Relaxed surfaces of MoS2 (R3m)

Miller indices refer to the conventional cell with roughly a = 3.2 Å, c = 18.4 Å. A slab's termination, or an adsorbate's site, needn't be the most stable one. Unless it was free, the lattice is the bulk crystal's, which may come from another functional.

A (11-20) slab (6 Mo and 12 S atoms), relaxed in r2SCAN:
18
Lattice="5.396 0 0 1.7987 5.9177 0 0 0 22.3684" pbc="T T F"
S 3.614 1.532 7.051
S 5.445 4.384 7.062
Mo 5.305 0.009 7.35
Mo 4.46 5.914 8.682
S 0.916 1.583 8.8
S 2.717 4.342 8.788
S 3.59 1.516 10.338
S 5.392 4.398 10.34
Mo 1.837 5.914 10.378
S 0.892 1.516 12.03
S 2.694 4.398 12.028
Mo 4.535 5.914 11.99
S 3.614 1.583 13.568
S 5.415 4.342 13.581
Mo 7.158 5.914 13.687
Mo 2.607 0.009 15.018
S 0.916 1.532 15.317
S 2.747 4.384 15.306

A (11-20) slab with CO added as an adsorbate (1 C, 12 Mo, 1 O and 24 S atoms), relaxed in r2SCAN with the first 18 atoms held:
38
Lattice="-3.5973 5.9177 0 -7.1946 -5.9177 0 0 0 22.3684" pbc="T T F"
S -7.146 -1.533 5.812
S -7.178 1.532 5.801
S -1.782 1.532 5.801
S -5.347 4.384 5.812
Mo -5.487 0.009 6.1
Mo -0.091 0.009 6.1
Mo -8.131 -0.003 7.432
Mo -2.735 -0.003 7.432
S -4.477 -1.575 7.538
S -2.679 4.342 7.538
S -6.279 -4.335 7.55
S -4.48 1.583 7.55
S -7.198 -1.52 9.09
Mo -10.754 -0.004 9.128
Mo -5.358 -0.004 9.128
S -7.202 1.516 9.088
S -1.806 1.516 9.088
S -5.399 4.398 9.09
Mo -8.073 -0.002 10.732
S -6.308 -4.398 10.764
S -4.494 -1.521 10.791
Mo -2.629 -0.004 10.755
S -4.493 1.525 10.779
S -2.712 4.399 10.765
S -7.202 -1.58 12.333
S -7.225 1.583 12.341
S -1.784 1.658 12.303
S -5.391 4.291 12.346
Mo -5.423 0.012 12.416
Mo -0.063 0.003 12.396
Mo -2.698 0.042 13.674
Mo -8.068 -0.015 13.85
S -6.248 -4.433 14.031
S -9.842 -1.489 14.059
S -4.593 -1.377 14.327
S -4.624 1.454 14.312
C -5.62 0.029 14.68
O -6.756 0.02 15.361

A (11-20) slab with CO added as an adsorbate (1 C, 12 Mo, 1 O and 24 S atoms), relaxed in r2SCAN with the first 18 atoms held:
38
Lattice="-3.5973 5.9177 0 -7.1946 -5.9177 0 0 0 22.3684" pbc="T T F"
S -7.146 -1.533 5.812
S -7.178 1.532 5.801
S -1.782 1.532 5.801
S -5.347 4.384 5.812
Mo -5.487 0.009 6.1
Mo -0.091 0.009 6.1
Mo -8.131 -0.003 7.432
Mo -2.735 -0.003 7.432
S -4.477 -1.575 7.538
S -2.679 4.342 7.538
S -6.279 -4.335 7.55
S -4.48 1.583 7.55
S -7.198 -1.52 9.09
Mo -10.754 -0.004 9.128
Mo -5.358 -0.004 9.128
S -7.202 1.516 9.088
S -1.806 1.516 9.088
S -5.399 4.398 9.09
Mo -8.066 -0.022 10.745
Mo -2.666 0.002 10.728
S -6.282 -4.387 10.766
S -4.507 -1.514 10.785
S -4.512 1.516 10.778
S -2.705 4.391 10.791
S -1.777 1.611 12.271
S -5.365 4.318 12.285
S -7.181 -1.602 12.375
Mo -0.069 0.02 12.381
S -7.218 1.573 12.367
Mo -5.429 0.009 12.452
Mo -2.765 0.01 13.708
Mo -8.055 -0.025 13.837
S -4.4 1.588 13.997
S -4.436 -1.509 14.07
S -6.497 -4.725 14.408
S -3.09 5.074 14.602
C -7.329 0.901 15.428
O -6.9 1.462 16.337

A (11-20) slab with CO added as an adsorbate (1 C, 12 Mo, 1 O and 24 S atoms), relaxed in r2SCAN with the first 18 atoms held:
38
Lattice="-3.5973 5.9177 0 -7.1946 -5.9177 0 0 0 22.3684" pbc="T T F"
S -7.146 -1.533 5.812
S -7.178 1.532 5.801
S -1.782 1.532 5.801
S -5.347 4.384 5.812
Mo -5.487 0.009 6.1
Mo -0.091 0.009 6.1
Mo -8.131 -0.003 7.432
Mo -2.735 -0.003 7.432
S -4.477 -1.575 7.538
S -2.679 4.342 7.538
S -6.279 -4.335 7.55
S -4.48 1.583 7.55
S -7.198 -1.52 9.09
Mo -10.754 -0.004 9.128
Mo -5.358 -0.004 9.128
S -7.202 1.516 9.088
S -1.806 1.516 9.088
S -5.399 4.398 9.09
Mo -8.059 -0.001 10.736
Mo -2.66 -0.015 10.741
S -6.307 -4.4 10.782
S -4.497 -1.529 10.764
S -4.499 1.517 10.776
S -2.706 4.402 10.784
S -7.181 -1.576 12.318
S -7.167 1.588 12.301
S -1.801 1.564 12.345
S -5.369 4.351 12.343
Mo -5.432 -0.013 12.415
Mo -0.027 0.002 12.449
Mo -8.165 0.019 13.765
Mo -2.797 -0.035 13.84
S -6.226 -4.352 14.026
S -9.821 -1.517 14.06
S -4.512 -1.533 14.07
S -4.552 1.514 14.059
C -1.967 1.059 15.362
O -1.593 1.655 16.259

A (11-20) slab (12 Mo and 24 S atoms), relaxed in HSE06+D4 with the first 18 atoms held:
36
Lattice="-3.5973 5.9177 0 -7.1946 -5.9177 0 0 0 22.3684" pbc="T T F"
S -7.146 -1.533 5.812
S -7.178 1.532 5.801
S -1.782 1.532 5.801
S -5.347 4.384 5.812
Mo -5.487 0.009 6.1
Mo -0.091 0.009 6.1
Mo -8.131 -0.003 7.432
Mo -2.735 -0.003 7.432
S -4.477 -1.575 7.538
S -2.679 4.342 7.538
S -6.279 -4.335 7.55
S -4.48 1.583 7.55
S -7.198 -1.52 9.09
Mo -10.754 -0.004 9.128
Mo -5.358 -0.004 9.128
S -7.202 1.516 9.088
S -1.806 1.516 9.088
S -5.399 4.398 9.09
S -6.296 -4.401 10.73
S -4.495 -1.522 10.729
Mo -8.066 -0.003 10.691
Mo -2.67 -0.003 10.691
S -4.498 1.517 10.73
S -2.697 4.395 10.729
S -7.167 -1.576 12.234
S -7.167 1.585 12.219
S -1.771 1.585 12.219
S -5.368 4.342 12.234
Mo -5.444 -0.003 12.333
Mo -0.048 -0.003 12.333
Mo -8.178 0.012 13.64
Mo -2.782 0.012 13.64
S -6.259 -4.386 13.917
S -9.826 -1.524 13.914
S -4.43 -1.524 13.914
S -4.46 1.531 13.917

A (11-20) slab with CO added as an adsorbate (1 C, 12 Mo, 1 O and 24 S atoms), relaxed in HSE06+D4 with the first 18 atoms held:
38
Lattice="-3.5973 5.9177 0 -7.1946 -5.9177 0 0 0 22.3684" pbc="T T F"
S -7.146 -1.533 5.812
S -7.178 1.532 5.801
S -1.782 1.532 5.801
S -5.347 4.384 5.812
Mo -5.487 0.009 6.1
Mo -0.091 0.009 6.1
Mo -8.131 -0.003 7.432
Mo -2.735 -0.003 7.432
S -4.477 -1.575 7.538
S -2.679 4.342 7.538
S -6.279 -4.335 7.55
S -4.48 1.583 7.55
S -7.198 -1.52 9.09
Mo -10.754 -0.004 9.128
Mo -5.358 -0.004 9.128
S -7.202 1.516 9.088
S -1.806 1.516 9.088
S -5.399 4.398 9.09
S -6.304 -4.399 10.718
S -4.49 -1.526 10.737
Mo -8.083 -0.003 10.684
Mo -2.647 -0.003 10.702
S -4.487 1.529 10.725
S -2.71 4.398 10.719
S -7.196 -1.579 12.237
S -7.217 1.579 12.243
S -1.78 1.645 12.21
Mo -5.425 0.012 12.311
Mo -0.072 0.003 12.304
S -5.391 4.302 12.256
Mo -2.722 0.043 13.572
Mo -8.072 -0.013 13.724
S -6.23 -4.429 13.886
S -9.831 -1.48 13.924
S -4.624 -1.369 14.191
S -4.653 1.446 14.171
C -5.639 0.031 14.557
O -6.773 0.025 15.226

A (11-20) slab with H added as an adsorbate (1 H, 12 Mo and 24 S atoms, net moment 1 μB), relaxed in r2SCAN with the first 18 atoms held:
37
Lattice="-3.5973 5.9177 0 -7.1946 -5.9177 0 0 0 22.3684" pbc="T T F"
S -7.146 -1.533 5.812
S -7.178 1.532 5.801
S -1.782 1.532 5.801
S -5.347 4.384 5.812
Mo -5.487 0.009 6.1
Mo -0.091 0.009 6.1
Mo -8.131 -0.003 7.432
Mo -2.735 -0.003 7.432
S -4.477 -1.575 7.538
S -2.679 4.342 7.538
S -6.279 -4.335 7.55
S -4.48 1.583 7.55
S -7.198 -1.52 9.09
Mo -10.754 -0.004 9.128
Mo -5.358 -0.004 9.128
S -7.202 1.516 9.088
S -1.806 1.516 9.088
S -5.399 4.398 9.09
Mo -8.061 -0.009 10.732
Mo -2.664 0.012 10.745
S -6.297 -4.402 10.77
S -4.5 -1.511 10.794
S -4.507 1.531 10.775
S -2.71 4.4 10.781
S -7.168 -1.577 12.317
S -7.193 1.58 12.302
S -1.743 1.643 12.266
Mo -5.446 0.024 12.427
Mo -0.032 0.006 12.438
S -5.403 4.379 12.404
H -4.252 -2.587 13.614
Mo -2.778 0.168 13.719
Mo -8.194 -0.01 13.756
S -6.285 -4.394 14.072
S -9.853 -1.542 14.052
S -4.562 -1.433 14.25
S -4.585 1.477 14.196

A (11-20) slab with H added as an adsorbate (1 H, 12 Mo and 24 S atoms, net moment 1 μB), relaxed in r2SCAN with the first 18 atoms held:
37
Lattice="-3.5973 5.9177 0 -7.1946 -5.9177 0 0 0 22.3684" pbc="T T F"
S -7.146 -1.533 5.812
S -7.178 1.532 5.801
S -1.782 1.532 5.801
S -5.347 4.384 5.812
Mo -5.487 0.009 6.1
Mo -0.091 0.009 6.1
Mo -8.131 -0.003 7.432
Mo -2.735 -0.003 7.432
S -4.477 -1.575 7.538
S -2.679 4.342 7.538
S -6.279 -4.335 7.55
S -4.48 1.583 7.55
S -7.198 -1.52 9.09
Mo -10.754 -0.004 9.128
Mo -5.358 -0.004 9.128
S -7.202 1.516 9.088
S -1.806 1.516 9.088
S -5.399 4.398 9.09
Mo -8.06 -0.009 10.736
Mo -2.663 0 10.739
S -6.294 -4.395 10.762
S -4.512 -1.508 10.806
S -4.517 1.508 10.809
S -2.699 4.387 10.764
S -7.185 -1.599 12.301
S -7.202 1.593 12.315
S -1.747 1.587 12.286
S -5.357 4.347 12.303
Mo -0.024 -0.005 12.391
Mo -5.443 -0.003 12.499
Mo -8.189 -0.035 13.773
Mo -2.754 0.02 13.761
S -6.253 -4.35 14.021
S -4.342 -1.572 14.028
S -4.359 1.598 14.026
S -2.735 4.436 14.132
H -6.35 0.069 14.175

A (11-20) slab with H added as an adsorbate (1 H, 12 Mo and 24 S atoms, net moment 1 μB), relaxed in r2SCAN with the first 18 atoms held:
37
Lattice="-3.5973 5.9177 0 -7.1946 -5.9177 0 0 0 22.3684" pbc="T T F"
S -7.146 -1.533 5.812
S -7.178 1.532 5.801
S -1.782 1.532 5.801
S -5.347 4.384 5.812
Mo -5.487 0.009 6.1
Mo -0.091 0.009 6.1
Mo -8.131 -0.003 7.432
Mo -2.735 -0.003 7.432
S -4.477 -1.575 7.538
S -2.679 4.342 7.538
S -6.279 -4.335 7.55
S -4.48 1.583 7.55
S -7.198 -1.52 9.09
Mo -10.754 -0.004 9.128
Mo -5.358 -0.004 9.128
S -7.202 1.516 9.088
S -1.806 1.516 9.088
S -5.399 4.398 9.09
Mo -8.071 -0.002 10.731
S -6.305 -4.385 10.765
S -4.486 -1.539 10.75
Mo -2.663 -0.015 10.75
S -4.485 1.527 10.76
S -2.703 4.383 10.762
S -7.177 -1.583 12.301
S -7.152 1.587 12.283
Mo -10.772 -0.006 12.412
Mo -5.426 -0.021 12.37
S -1.805 1.53 12.414
S -5.383 4.359 12.381
Mo -8.107 0.022 13.756
Mo -2.869 -0.045 13.874
S -6.207 -4.369 14
S -9.81 -1.518 14.007
S -4.536 1.526 14.038
S -4.573 -1.529 14.1
H -2.212 0.917 15.123

A (11-20) slab with H added as an adsorbate (1 H, 12 Mo and 24 S atoms, net moment 1 μB), relaxed in HSE06+D4 with the first 18 atoms held:
37
Lattice="-3.5973 5.9177 0 -7.1946 -5.9177 0 0 0 22.3684" pbc="T T F"
S -7.146 -1.533 5.812
S -7.178 1.532 5.801
S -1.782 1.532 5.801
S -5.347 4.384 5.812
Mo -5.487 0.009 6.1
Mo -0.091 0.009 6.1
Mo -8.131 -0.003 7.432
Mo -2.735 -0.003 7.432
S -4.477 -1.575 7.538
S -2.679 4.342 7.538
S -6.279 -4.335 7.55
S -4.48 1.583 7.55
S -7.198 -1.52 9.09
Mo -10.754 -0.004 9.128
Mo -5.358 -0.004 9.128
S -7.202 1.516 9.088
S -1.806 1.516 9.088
S -5.399 4.398 9.09
S -6.291 -4.4 10.72
S -4.496 -1.514 10.742
Mo -8.073 -0.008 10.683
Mo -2.675 0.012 10.695
S -4.5 1.531 10.723
S -2.705 4.397 10.73
S -7.166 -1.578 12.221
S -7.182 1.58 12.205
S -1.735 1.645 12.169
Mo -5.457 0.018 12.321
Mo -0.041 0.007 12.333
S -5.395 4.376 12.307
H -4.248 -2.574 13.467
Mo -8.185 -0.007 13.633
Mo -2.773 0.164 13.596
S -6.264 -4.393 13.92
S -9.84 -1.525 13.913
S -4.563 -1.424 14.104
S -4.567 1.467 14.058
